Relaxed structures from a DFT study of interstitial Na at the inversion domain boundary of the type IDB* on (10-10) in GaN (P63mc)

They can include metastable forms and reference structures, such as a clean host or a free molecule. Learned potentials proposed many of the starting structures, and made any amorphous part.

A guest at one site (Ga144N144Na, charge +1), relaxed in r2SCAN:
289
Lattice="9.551 0 0 0 10.3685 0 0 0 33.1744" pbc="T T T"
N 0 3.194 0.874
N 3.184 3.194 0.874
N 6.368 3.194 0.874
Ga 0 5.146 0.873
Ga 3.184 5.146 0.873
Ga 6.368 5.146 0.873
N 0 8.378 0.874
N 3.184 8.378 0.874
N 6.368 8.378 0.874
Ga 0 10.331 0.873
Ga 3.184 10.331 0.873
Ga 6.368 10.331 0.873
N 1.592 0.601 1.789
N 4.776 0.601 1.79
N 7.96 0.601 1.79
Ga 1.592 2.553 1.786
Ga 4.776 2.553 1.786
Ga 7.959 2.553 1.786
N 1.592 5.786 1.79
N 4.776 5.786 1.79
N 7.959 5.785 1.79
Ga 1.592 7.738 1.786
Ga 4.776 7.738 1.786
Ga 7.959 7.738 1.786
N 1.592 3.193 3.625
N 4.776 3.193 3.627
N 7.96 3.193 3.627
Ga 1.592 5.146 3.624
Ga 4.776 5.146 3.625
Ga 7.96 5.146 3.625
N 1.592 8.377 3.626
N 4.776 8.377 3.627
N 7.959 8.377 3.627
Ga 1.592 10.33 3.624
Ga 4.776 10.331 3.625
Ga 7.96 10.331 3.624
N 0.001 0.599 4.543
N 3.184 0.599 4.543
N 6.368 0.599 4.543
Ga 0.001 2.548 4.528
Ga 3.183 2.548 4.528
Ga 6.368 2.548 4.529
N 0 5.783 4.543
N 3.184 5.783 4.543
N 6.368 5.783 4.543
Ga 0 7.732 4.53
Ga 3.184 7.732 4.53
Ga 6.368 7.732 4.53
N 0.002 3.2 6.374
N 3.182 3.2 6.374
N 6.368 3.199 6.375
Ga 0.001 5.143 6.382
Ga 3.183 5.143 6.382
Ga 6.368 5.143 6.381
N 0.001 8.384 6.376
N 3.183 8.384 6.376
N 6.368 8.383 6.376
Ga 0.001 10.327 6.381
Ga 3.183 10.327 6.381
Ga 6.368 10.327 6.381
Ga 4.774 2.566 7.247
Ga 7.962 2.566 7.247
N 1.592 0.586 7.269
N 4.775 0.586 7.266
N 7.96 0.586 7.266
Ga 1.592 2.567 7.251
N 1.592 5.772 7.269
N 4.776 5.772 7.267
N 7.96 5.772 7.267
Ga 1.592 7.752 7.253
Ga 4.775 7.753 7.251
Ga 7.96 7.753 7.251
Ga 1.592 0.653 9.206
Ga 4.774 0.652 9.202
Ga 7.961 0.652 9.202
N 1.592 2.634 9.206
N 4.771 2.633 9.199
N 7.964 2.633 9.199
Ga 1.592 5.839 9.205
Ga 4.776 5.839 9.201
Ga 7.96 5.839 9.201
N 1.592 7.82 9.208
N 4.774 7.818 9.206
N 7.961 7.818 9.206
N 0 0.026 10.103
N 3.184 0.026 10.103
N 6.368 0.022 10.093
Ga 0.002 3.265 10.071
Ga 3.182 3.265 10.071
Ga 6.368 3.265 10.05
N -0.001 5.208 10.098
N 3.185 5.208 10.098
N 6.368 5.208 10.095
Ga 6.368 8.447 10.072
Ga 0 8.45 10.076
Ga 3.184 8.45 10.076
Ga -0.001 0.681 11.931
Ga 3.185 0.681 11.931
Ga 6.368 0.673 11.919
N 0.002 2.632 11.936
N 3.183 2.632 11.936
N 6.368 2.623 11.899
Ga 3.19 5.868 11.921
Ga 6.368 5.865 11.923
Ga 9.545 5.868 11.921
N 0.002 7.815 11.936
N 3.182 7.815 11.936
N 6.368 7.81 11.931
N 4.779 0.029 12.843
N 7.957 0.029 12.843
Ga 1.592 3.272 12.842
Ga 4.792 3.271 12.798
Ga 7.943 3.271 12.798
N 1.592 5.228 12.837
Ga 4.778 8.446 12.837
Ga 7.958 8.446 12.837
Ga 1.592 8.468 12.834
N 1.592 0.05 12.858
N 4.779 5.222 12.851
N 7.957 5.222 12.851
N 4.852 2.587 14.633
N 7.883 2.587 14.633
Ga 1.592 5.922 14.625
Ga 4.797 0.632 14.675
Ga 7.938 0.632 14.675
Ga 1.592 0.684 14.69
N 1.592 2.654 14.713
Ga 4.786 5.878 14.68
Ga 7.949 5.878 14.68
N 1.592 7.847 14.694
N 4.776 7.827 14.694
N 7.959 7.827 14.694
Ga 3.335 3.179 15.52
Ga 9.4 3.179 15.52
N 6.368 0.026 15.629
N 3.189 0.061 15.619
N 9.547 0.061 15.618
Ga 6.368 3.281 15.617
N 3.212 5.226 15.606
N 6.368 5.229 15.619
N 9.524 5.226 15.606
Ga 6.368 8.447 15.623
Ga 3.19 8.471 15.615
Ga 9.546 8.471 15.615
Na 1.592 4.213 16.551
Ga 3.187 0.687 17.467
Ga 6.368 0.686 17.463
Ga 9.549 0.687 17.467
N 6.368 2.644 17.452
N 0.016 2.657 17.453
N 3.169 2.657 17.453
Ga 3.242 5.926 17.503
Ga 6.368 5.872 17.465
Ga 9.493 5.926 17.503
N 6.368 7.823 17.464
N 3.187 7.851 17.464
N 9.548 7.851 17.464
N 1.592 0.064 18.395
N 4.777 0.057 18.385
N 7.958 0.057 18.385
Ga 4.775 3.278 18.39
Ga 7.96 3.278 18.39
N 1.592 5.229 18.423
N 4.791 5.232 18.399
N 7.944 5.232 18.399
Ga 1.592 8.475 18.398
Ga 4.786 8.476 18.396
Ga 7.949 8.476 18.396
Ga 1.592 3.18 18.58
Ga 4.777 0.68 20.238
Ga 7.958 0.68 20.238
N 4.772 2.637 20.224
N 7.963 2.637 20.224
N 1.592 7.828 20.229
N 4.778 7.819 20.223
N 7.958 7.819 20.223
Ga 1.592 0.634 20.271
N 1.592 2.591 20.34
Ga 1.592 5.876 20.26
Ga 4.782 5.866 20.25
Ga 7.953 5.866 20.25
N 6.368 0.043 21.145
Ga 6.368 3.275 21.15
Ga 6.368 8.462 21.15
N 3.195 0.032 21.156
N 9.54 0.032 21.156
Ga 3.209 3.279 21.191
Ga 9.526 3.279 21.191
N 3.187 5.225 21.155
N 6.368 5.223 21.155
N 9.548 5.225 21.155
Ga 3.191 8.453 21.154
Ga 9.544 8.453 21.154
Ga 3.188 0.67 23.014
Ga 6.368 0.673 23.005
Ga 9.547 0.67 23.014
N 3.191 2.615 23.004
N 6.368 2.618 22.98
N 9.544 2.615 23.004
Ga 3.186 5.859 23.016
Ga 6.368 5.859 23.012
Ga 9.55 5.859 23.016
N -0.001 7.801 22.983
N 3.185 7.801 22.983
N 6.368 7.803 22.979
N 1.592 0.043 23.876
N 4.779 0.042 23.879
N 7.956 0.042 23.879
Ga 1.592 3.244 23.888
Ga 4.783 3.246 23.891
Ga 7.952 3.246 23.891
N 1.592 5.225 23.88
N 4.777 5.227 23.883
N 7.958 5.227 23.883
Ga 1.592 8.431 23.877
Ga 4.778 8.431 23.879
Ga 7.958 8.431 23.879
N 1.592 3.181 25.822
N 4.778 3.182 25.824
N 7.957 3.182 25.824
Ga 1.592 5.161 25.835
Ga 4.776 5.163 25.837
Ga 7.959 5.163 25.837
N 1.592 8.364 25.814
N 4.776 8.364 25.815
N 7.959 8.364 25.815
Ga 1.592 10.345 25.831
Ga 4.777 10.344 25.833
Ga 7.958 10.344 25.833
N 0 0.608 26.708
N 3.184 0.608 26.708
N 6.368 0.608 26.711
Ga 0 2.552 26.705
Ga 3.185 2.552 26.705
Ga 6.368 2.551 26.709
N 0.001 5.793 26.71
N 3.184 5.793 26.71
N 6.368 5.794 26.712
Ga 0 7.737 26.701
Ga 3.184 7.737 26.701
Ga 6.368 7.737 26.703
N 0 3.192 28.543
N 3.184 3.192 28.543
N 6.368 3.192 28.546
N 0 8.376 28.541
N 3.184 8.376 28.541
N 6.368 8.376 28.542
Ga 0 5.141 28.556
Ga 3.184 5.141 28.556
Ga 6.368 5.141 28.557
Ga 0 10.325 28.554
Ga 3.184 10.325 28.554
Ga 6.368 10.325 28.556
N 1.592 0.601 29.458
N 4.775 0.601 29.458
N 7.96 0.601 29.458
Ga 1.592 2.555 29.461
Ga 4.775 2.555 29.462
Ga 7.96 2.555 29.462
N 1.592 5.786 29.459
N 4.775 5.786 29.459
N 7.96 5.786 29.459
Ga 1.592 7.739 29.46
Ga 4.775 7.739 29.46
Ga 7.96 7.739 29.46
N 1.592 3.194 31.296
N 4.776 3.194 31.297
N 7.96 3.194 31.297
Ga 1.592 5.146 31.299
Ga 4.776 5.146 31.299
Ga 7.96 5.146 31.299
N 1.592 8.378 31.295
N 4.776 8.378 31.295
N 7.96 8.378 31.295
Ga 1.592 10.33 31.298
Ga 4.776 10.33 31.299
Ga 7.96 10.33 31.299
N 0 0.602 32.211
N 3.184 0.602 32.211
N 6.368 0.602 32.211
Ga 0 2.554 32.212
Ga 3.184 2.554 32.212
Ga 6.368 2.554 32.212
N 0 5.786 32.212
N 3.184 5.786 32.212
N 6.368 5.786 32.212
Ga 0 7.739 32.212
Ga 3.184 7.739 32.212
Ga 6.368 7.739 32.212

A guest at one site (Ga144N144Na, charge +1), relaxed in r2SCAN:
289
Lattice="9.551 0 0 0 10.3685 0 0 0 33.1744" pbc="T T T"
N 0 3.194 0.876
N 3.184 3.194 0.876
N 6.368 3.194 0.876
Ga 0 5.147 0.876
Ga 3.184 5.147 0.876
Ga 6.368 5.147 0.876
N 0 8.378 0.876
N 3.184 8.378 0.876
N 6.368 8.378 0.876
Ga 0 10.331 0.875
Ga 3.184 10.331 0.875
Ga 6.368 10.331 0.875
N 1.592 0.602 1.791
N 4.776 0.602 1.79
N 7.96 0.602 1.79
Ga 1.592 2.554 1.788
Ga 4.776 2.554 1.788
Ga 7.959 2.554 1.788
N 1.592 5.786 1.792
N 4.776 5.786 1.792
N 7.959 5.786 1.792
Ga 1.592 7.738 1.789
Ga 4.776 7.738 1.789
Ga 7.96 7.738 1.788
N 1.592 3.194 3.628
N 4.775 3.194 3.628
N 7.96 3.194 3.628
Ga 1.592 5.147 3.628
Ga 4.775 5.147 3.627
Ga 7.96 5.147 3.627
N 1.592 8.378 3.63
N 4.775 8.378 3.629
N 7.96 8.378 3.629
Ga 1.592 10.331 3.626
Ga 4.775 10.331 3.625
Ga 7.96 10.331 3.625
N 0 0.6 4.544
N 3.184 0.6 4.544
N 6.368 0.6 4.541
Ga 0 2.549 4.531
Ga 3.184 2.549 4.531
Ga 6.368 2.549 4.53
N 0 5.784 4.546
N 3.184 5.784 4.546
N 6.368 5.784 4.545
Ga 0 7.733 4.533
Ga 3.184 7.733 4.533
Ga 6.368 7.733 4.531
N 0 3.201 6.377
N 3.184 3.201 6.377
N 6.368 3.202 6.375
Ga 0 5.145 6.386
Ga 3.184 5.145 6.386
Ga 6.368 5.145 6.384
N 0 8.384 6.379
N 3.184 8.384 6.379
N 6.368 8.384 6.376
Ga 0 10.328 6.382
Ga 3.184 10.328 6.382
Ga 6.368 10.328 6.378
N 1.592 0.589 7.265
N 4.778 0.59 7.263
N 7.957 0.59 7.263
Ga 1.592 2.569 7.252
Ga 4.776 2.57 7.25
Ga 7.959 2.57 7.25
N 1.592 5.772 7.273
N 4.776 5.772 7.272
N 7.959 5.772 7.272
Ga 1.592 7.753 7.256
Ga 4.777 7.752 7.254
Ga 7.958 7.752 7.254
Ga 1.592 0.652 9.199
Ga 4.783 0.654 9.196
Ga 7.952 0.654 9.196
N 1.592 2.633 9.207
N 4.777 2.635 9.204
N 7.958 2.635 9.204
Ga 1.592 5.839 9.21
Ga 4.778 5.838 9.208
Ga 7.958 5.838 9.208
N 1.592 7.819 9.211
N 4.779 7.818 9.208
N 7.956 7.818 9.208
N 3.191 0.023 10.083
N 6.368 0.026 10.107
N 9.544 0.023 10.083
Ga 3.185 3.267 10.071
Ga 6.368 3.267 10.075
Ga 9.55 3.267 10.071
N -0.001 5.209 10.104
N 3.185 5.209 10.104
N 6.368 5.211 10.108
Ga 3.188 8.447 10.073
Ga 6.368 8.449 10.082
Ga 9.547 8.447 10.073
Ga 3.209 0.687 11.896
Ga 6.368 0.682 11.937
Ga 9.526 0.687 11.896
N 3.187 2.633 11.932
N 6.368 2.631 11.932
N 9.548 2.633 11.932
Ga 3.191 5.861 11.933
Ga 6.368 5.869 11.937
Ga 9.544 5.861 11.933
N 3.195 7.808 11.931
N 6.367 7.819 11.942
N 9.54 7.808 11.931
N 1.592 10.367 12.747
Ga 1.592 3.283 12.827
Ga 4.782 3.274 12.837
Ga 7.953 3.274 12.837
Ga 1.592 8.41 12.816
Ga 4.777 8.456 12.849
Ga 7.958 8.456 12.849
N 4.772 0.045 12.863
N 7.963 0.045 12.863
N 1.592 5.235 12.858
N 4.778 5.227 12.864
N 7.957 5.227 12.864
Ga 1.592 0.588 14.507
Ga 4.775 0.686 14.697
Ga 7.96 0.686 14.697
N 1.592 2.636 14.664
N 4.791 2.64 14.688
N 7.944 2.64 14.688
Ga 1.592 5.883 14.689
Ga 4.786 5.884 14.691
Ga 7.949 5.884 14.691
N 1.592 7.84 14.692
N 4.777 7.834 14.702
N 7.958 7.834 14.702
N 0.015 0.065 15.634
N 3.169 0.065 15.634
N 6.368 0.051 15.635
Ga 3.242 3.334 15.584
Ga 6.368 3.279 15.622
Ga 9.493 3.334 15.584
N 6.368 5.23 15.623
N 3.187 5.259 15.623
N 9.548 5.259 15.623
Ga 3.186 8.463 15.62
Ga 6.367 8.462 15.624
Ga 9.549 8.463 15.62
Na 1.592 1.62 16.536
Ga 6.368 0.689 17.47
N 3.212 2.634 17.481
N 6.367 2.637 17.468
N 9.523 2.634 17.481
Ga 3.189 5.879 17.472
Ga 6.368 5.854 17.464
Ga 9.546 5.879 17.472
N 3.188 7.837 17.468
N 6.368 7.802 17.458
N 9.547 7.837 17.468
Ga 3.335 0.587 17.567
Ga 9.4 0.587 17.567
N 1.592 0.062 18.374
Ga 4.786 3.286 18.407
Ga 7.949 3.286 18.407
N 4.776 5.234 18.393
N 7.959 5.234 18.393
N 1.592 5.255 18.393
Ga 4.797 8.408 18.412
Ga 7.938 8.408 18.412
Ga 1.592 8.46 18.397
Ga 1.592 3.33 18.461
N 4.852 10.364 18.454
N 7.883 10.364 18.454
Ga 1.592 0.68 20.244
N 4.779 2.63 20.236
N 7.956 2.63 20.236
Ga 4.777 5.854 20.25
Ga 7.958 5.854 20.25
N 1.592 7.826 20.229
N 4.778 7.805 20.244
N 7.957 7.805 20.244
Ga 4.792 0.679 20.289
Ga 7.943 0.679 20.289
N 1.592 2.635 20.25
Ga 1.592 5.875 20.253
N 0.001 0.04 21.151
N 3.182 0.04 21.151
N 6.367 0.031 21.188
Ga 3.19 3.275 21.166
Ga 6.367 3.273 21.164
Ga 9.545 3.275 21.166
N 0.002 5.223 21.151
N 3.182 5.223 21.151
N 6.367 5.218 21.156
Ga 6.367 8.449 21.168
Ga -0.001 8.457 21.156
Ga 3.185 8.457 21.156
Ga 0.002 0.673 23.016
Ga 3.182 0.673 23.016
Ga 6.367 0.673 23.037
N 3.185 2.616 22.989
N 6.367 2.616 22.992
N 9.55 2.616 22.989
Ga 0 5.858 23.011
Ga 3.184 5.858 23.011
Ga 6.367 5.855 23.015
N 0 7.802 22.984
N 3.184 7.802 22.984
N 6.367 7.798 22.994
N 1.592 0.042 23.882
N 4.771 0.041 23.888
N 7.964 0.041 23.888
Ga 1.592 3.247 23.883
Ga 4.775 3.246 23.886
Ga 7.96 3.246 23.886
N 1.592 5.227 23.879
N 4.774 5.226 23.881
N 7.961 5.226 23.881
Ga 1.592 8.429 23.882
Ga 4.774 8.428 23.885
Ga 7.961 8.428 23.885
N 1.592 3.179 25.818
N 4.776 3.18 25.821
N 7.959 3.18 25.821
Ga 1.592 5.16 25.834
Ga 4.775 5.161 25.836
Ga 7.96 5.161 25.836
N 1.592 8.363 25.818
N 4.775 8.362 25.821
N 7.96 8.362 25.821
Ga 1.592 10.343 25.836
Ga 4.774 10.342 25.84
Ga 7.961 10.342 25.84
N 0.002 0.608 26.714
N 3.182 0.608 26.714
N 6.367 0.607 26.712
Ga 0.001 2.551 26.705
Ga 3.183 2.551 26.705
Ga 6.367 2.551 26.706
N 0.001 5.791 26.712
N 3.183 5.791 26.712
N 6.367 5.791 26.712
Ga 0.001 7.735 26.706
Ga 3.183 7.735 26.706
Ga 6.368 7.734 26.706
N 0 3.191 28.544
N 3.184 3.191 28.544
N 6.368 3.191 28.544
N 0.001 8.375 28.544
N 3.183 8.375 28.544
N 6.368 8.375 28.544
Ga 0 5.14 28.557
Ga 3.184 5.14 28.557
Ga 6.368 5.14 28.557
Ga 0.001 10.324 28.559
Ga 3.183 10.324 28.559
Ga 6.368 10.324 28.558
N 1.592 0.601 29.462
N 4.776 0.601 29.461
N 7.959 0.601 29.461
Ga 1.592 2.554 29.463
Ga 4.775 2.554 29.463
Ga 7.96 2.554 29.463
N 1.592 5.785 29.461
N 4.776 5.785 29.46
N 7.959 5.785 29.46
Ga 1.592 7.738 29.463
Ga 4.776 7.738 29.463
Ga 7.959 7.738 29.463
N 1.592 3.194 31.298
N 4.776 3.193 31.297
N 7.959 3.193 31.297
Ga 1.592 5.146 31.301
Ga 4.776 5.146 31.301
Ga 7.959 5.146 31.301
N 1.592 8.378 31.298
N 4.776 8.378 31.298
N 7.959 8.378 31.298
Ga 1.592 10.33 31.301
Ga 4.776 10.33 31.301
Ga 7.959 10.33 31.301
N 0 0.602 32.213
N 3.184 0.602 32.213
N 6.368 0.602 32.213
Ga 0 2.554 32.214
Ga 3.184 2.554 32.214
Ga 6.368 2.554 32.214
N 0 5.786 32.214
N 3.184 5.786 32.214
N 6.368 5.786 32.213
Ga 0 7.739 32.214
Ga 3.184 7.739 32.214
Ga 6.368 7.739 32.214

A guest at one site (Ga144N144Na, charge +1), relaxed in r2SCAN:
289
Lattice="9.551 0 0 0 10.3685 0 0 0 33.1744" pbc="T T T"
Ga 0 10.338 0.844
Ga 3.193 10.337 0.842
Ga 6.359 10.337 0.842
N 0 3.201 0.862
N 3.188 3.201 0.86
N 6.363 3.201 0.86
Ga 0 5.153 0.854
Ga 3.187 5.153 0.853
Ga 6.365 5.153 0.853
N 0 8.386 0.859
N 3.187 8.385 0.857
N 6.364 8.385 0.857
N 1.6 0.61 1.756
N 4.776 0.606 1.787
N 7.951 0.61 1.756
Ga 1.597 2.563 1.76
Ga 4.776 2.559 1.772
Ga 7.955 2.563 1.76
N 1.594 5.793 1.779
N 4.776 5.791 1.786
N 7.958 5.793 1.779
Ga 1.595 7.743 1.757
Ga 4.776 7.743 1.765
Ga 7.956 7.743 1.757
N 1.605 3.206 3.608
N 4.776 3.193 3.624
N 7.947 3.206 3.608
Ga 4.776 5.148 3.615
Ga 1.601 5.157 3.607
Ga 7.951 5.157 3.607
N 1.598 8.381 3.606
N 4.776 8.384 3.613
N 7.954 8.381 3.606
Ga 1.62 10.332 3.569
Ga 4.776 10.337 3.621
Ga 7.932 10.332 3.569
N 0 0.645 4.418
Ga 3.184 2.55 4.525
Ga 6.367 2.55 4.525
Ga 0 2.596 4.484
N 0 5.779 4.537
N 3.185 5.786 4.548
N 6.366 5.786 4.548
Ga 0 7.728 4.487
Ga 3.19 7.736 4.511
Ga 6.361 7.736 4.511
N 3.177 0.598 4.551
N 6.374 0.598 4.551
Ga 0 0.063 6.184
N 0 8.394 6.323
N 0 3.186 6.359
N 3.183 3.189 6.378
N 6.368 3.189 6.378
Ga 0 5.129 6.373
Ga 3.196 5.13 6.384
Ga 6.355 5.13 6.384
N 3.191 8.383 6.366
N 6.361 8.383 6.366
Ga 3.173 10.333 6.401
Ga 6.378 10.333 6.401
Ga 1.626 7.677 7.193
Ga 7.925 7.677 7.193
N 1.553 0.58 7.29
N 4.776 0.583 7.287
N 7.999 0.579 7.29
Ga 1.589 2.572 7.262
Ga 4.776 2.566 7.268
Ga 7.963 2.572 7.262
N 1.593 5.741 7.282
N 7.959 5.741 7.282
N 4.776 5.773 7.282
Ga 4.776 7.755 7.263
Na 0 9.396 8.249
Ga 4.776 0.668 9.235
N 1.593 2.683 9.217
N 4.776 2.65 9.217
N 7.959 2.683 9.217
Ga 1.589 5.852 9.236
Ga 4.776 5.858 9.23
Ga 7.963 5.852 9.236
N 1.553 7.844 9.208
N 4.776 7.841 9.212
N 7.999 7.844 9.208
Ga 1.626 0.747 9.305
Ga 7.925 0.747 9.305
N 3.191 0.04 10.132
N 6.361 0.04 10.132
Ga 0 3.295 10.125
Ga 3.196 3.294 10.114
Ga 6.355 3.294 10.114
N 0 5.237 10.139
N 3.183 5.235 10.12
N 6.368 5.235 10.12
Ga 3.173 8.459 10.097
Ga 6.378 8.459 10.097
N 0 0.03 10.175
Ga 0 8.36 10.314
N 3.177 7.826 11.947
N 6.374 7.826 11.947
Ga 0 0.696 12.011
Ga 3.19 0.688 11.987
Ga 6.361 0.688 11.987
N 0 2.644 11.961
N 3.185 2.637 11.95
N 6.366 2.637 11.95
Ga 0 5.827 12.015
Ga 3.184 5.874 11.974
Ga 6.367 5.874 11.974
N 0 7.778 12.08
N 1.598 0.042 12.892
N 4.776 0.039 12.885
N 7.954 0.042 12.892
Ga 1.601 3.267 12.891
Ga 4.776 3.275 12.883
Ga 7.951 3.267 12.891
N 1.605 5.217 12.89
N 4.776 5.23 12.874
N 7.947 5.217 12.89
Ga 1.62 8.459 12.929
Ga 4.776 8.454 12.877
Ga 7.932 8.459 12.929
Ga 1.595 0.68 14.742
Ga 4.776 0.68 14.733
Ga 7.956 0.68 14.742
N 1.594 2.63 14.72
N 4.776 2.632 14.712
N 7.958 2.63 14.72
Ga 1.597 5.86 14.738
Ga 4.776 5.864 14.726
Ga 7.955 5.86 14.738
N 1.6 7.813 14.742
N 4.776 7.817 14.711
N 7.951 7.813 14.742
N 0 0.037 15.639
N 3.187 0.038 15.642
N 6.364 0.038 15.642
Ga 0 3.27 15.644
Ga 3.187 3.27 15.645
Ga 6.365 3.27 15.645
N 0 5.222 15.636
N 3.188 5.221 15.639
N 6.363 5.221 15.639
Ga 0 8.453 15.655
Ga 3.193 8.454 15.656
Ga 6.359 8.454 15.656
Ga 0 0.677 17.485
Ga 3.185 0.677 17.486
Ga 6.366 0.677 17.486
N 0 2.629 17.472
N 3.185 2.629 17.473
N 6.367 2.629 17.473
Ga 0 5.86 17.484
Ga 3.186 5.86 17.485
Ga 6.365 5.86 17.485
N 0 7.812 17.48
N 3.188 7.813 17.481
N 6.364 7.813 17.481
N 1.592 0.037 18.391
N 4.776 0.037 18.394
N 7.959 0.037 18.391
Ga 1.592 3.269 18.395
Ga 4.776 3.269 18.397
Ga 7.959 3.269 18.395
N 1.593 5.221 18.39
N 4.776 5.22 18.393
N 7.959 5.221 18.39
Ga 1.593 8.453 18.399
Ga 4.776 8.454 18.404
Ga 7.958 8.453 18.399
Ga 1.592 0.675 20.235
Ga 4.776 0.675 20.237
Ga 7.959 0.675 20.235
N 1.592 2.629 20.226
N 4.776 2.629 20.228
N 7.959 2.629 20.226
Ga 1.592 5.859 20.235
Ga 4.776 5.859 20.237
Ga 7.959 5.859 20.235
N 1.592 7.812 20.229
N 4.776 7.812 20.233
N 7.959 7.812 20.229
N 0 0.038 21.143
N 3.183 0.038 21.144
N 6.368 0.038 21.144
Ga 0 3.273 21.139
Ga 3.184 3.273 21.14
Ga 6.368 3.273 21.14
N 0 5.222 21.143
N 3.183 5.222 21.144
N 6.368 5.222 21.144
Ga 0 8.457 21.141
Ga 3.183 8.457 21.143
Ga 6.368 8.457 21.143
Ga 0 0.677 22.991
Ga 3.184 0.677 22.992
Ga 6.368 0.677 22.992
N 0 2.621 22.975
N 3.184 2.621 22.976
N 6.368 2.621 22.976
Ga 0 5.861 22.991
Ga 3.184 5.861 22.992
Ga 6.368 5.861 22.992
N 0 7.805 22.976
N 3.184 7.805 22.978
N 6.368 7.805 22.978
N 1.592 0.048 23.867
N 4.776 0.048 23.867
N 7.96 0.048 23.867
Ga 1.592 3.252 23.861
Ga 4.776 3.252 23.861
Ga 7.96 3.252 23.861
N 1.592 5.233 23.868
N 4.776 5.233 23.867
N 7.96 5.233 23.868
Ga 1.592 8.436 23.862
Ga 4.776 8.436 23.862
Ga 7.96 8.436 23.862
N 1.592 3.189 25.805
N 4.776 3.189 25.805
N 7.96 3.189 25.805
Ga 1.592 5.169 25.812
Ga 4.776 5.169 25.812
Ga 7.96 5.169 25.812
N 1.592 8.373 25.806
N 4.776 8.373 25.806
N 7.96 8.373 25.806
Ga 1.592 10.354 25.811
Ga 4.776 10.354 25.811
Ga 7.96 10.354 25.811
N 0 0.617 26.696
N 3.184 0.617 26.695
N 6.368 0.617 26.695
Ga 0 2.56 26.681
Ga 3.184 2.56 26.681
Ga 6.368 2.56 26.681
N 0 5.8 26.698
N 3.184 5.8 26.697
N 6.368 5.8 26.697
Ga 0 7.744 26.681
Ga 3.184 7.744 26.68
Ga 6.368 7.744 26.68
N 0 3.2 28.53
N 3.183 3.2 28.529
N 6.368 3.2 28.529
Ga 0 5.149 28.534
Ga 3.184 5.149 28.533
Ga 6.368 5.149 28.533
N 0 8.384 28.53
N 3.183 8.384 28.528
N 6.368 8.384 28.528
Ga 0 10.333 28.532
Ga 3.183 10.333 28.53
Ga 6.368 10.333 28.53
N 1.592 0.609 29.444
N 4.776 0.61 29.44
N 7.959 0.609 29.444
Ga 1.592 2.563 29.438
Ga 4.776 2.563 29.436
Ga 7.959 2.563 29.438
N 1.592 5.793 29.446
N 4.776 5.793 29.445
N 7.959 5.793 29.446
Ga 1.592 7.747 29.437
Ga 4.776 7.746 29.435
Ga 7.959 7.747 29.437
N 1.593 3.201 31.283
N 4.776 3.202 31.279
N 7.959 3.201 31.283
Ga 1.592 5.153 31.278
Ga 4.776 5.153 31.275
Ga 7.959 5.153 31.278
N 1.592 8.385 31.282
N 4.776 8.385 31.279
N 7.959 8.385 31.282
Ga 1.593 10.338 31.274
Ga 4.776 10.337 31.268
Ga 7.958 10.338 31.274
N 0 0.61 32.193
N 3.188 0.61 32.192
N 6.364 0.61 32.192
Ga 0 2.562 32.189
Ga 3.186 2.562 32.188
Ga 6.365 2.562 32.188
N 0 5.793 32.2
N 3.185 5.793 32.199
N 6.367 5.793 32.199
Ga 0 7.746 32.187
Ga 3.185 7.745 32.186
Ga 6.366 7.745 32.186
